Tetragonal LuZnTlC2 from first principles

This crystal was derived from ScZnInC2 (P-4m2; itself a randomly generated crystal) by replacing In by Tl, then replacing Sc by Lu.

GPAW relaxed the cell in PBE, with GPAW's PBE PAW data sets, plane waves to 550 eV, Gaussian smearing of 0.1 eV. A copy was also relaxed with the machine-learned potential SevenNet-0.

Computing times, on virtual CPUs of a shared server
Method | k-points | One run
PBE (GPAW) | 9×9×7 | 2.1 min on 2 CPUs
r2SCAN (VASP) | 9×9×7 | not given
SevenNet-0 | n/a | under 1 s on 1 CPU
One run is the wall time to compute the 5-atom cell from scratch, at fixed geometry with those k-points, plus any analysis of its bands, orbitals and charges, which differs between methods.

A machine-learned potential finds that this structure, once disturbed, distorts and gains at least 230 meV per atom. The density of states is a broadened average over interpolated bands, and can be 20% or more from the value at the Fermi level itself. The orbitals' densities at the program's own Fermi level add up to more than the PBE density of states. Two such values in three are over 10% too low, and some by half. The formation energy's elemental references include diamond-cubic C.

data_LuZnTlC2
_symmetry_space_group_name_H-M 'P-4m2'
_symmetry_Int_Tables_number 115
_cell_length_a 4.056
_cell_length_b 4.056
_cell_length_c 5.588
_cell_angle_alpha 90
_cell_angle_beta 90
_cell_angle_gamma 90
loop_
_atom_site_label
_atom_site_fract_x
_atom_site_fract_y
_atom_site_fract_z
C1 0 0.5 0.31
Lu1 0.5 0.5 0.5
Zn1 0 0 0.5
Tl1 0 0 0

Formation energy (eV/atom): PBE gives 0.769, SevenNet-0 gives 0.698
Volume per atom (Å³): PBE gives 18.38, SevenNet-0 gives 17.10
Bulk modulus (GPa): SevenNet-0 gives 82
Density of states at E_F (states/eV per atom): PBE gives 0.30

It has no band gap in PBE.

At 0 K, SevenNet-0 finds no imaginary vibration in a supercell of 40 atoms. In PBE it is unstable against its elements.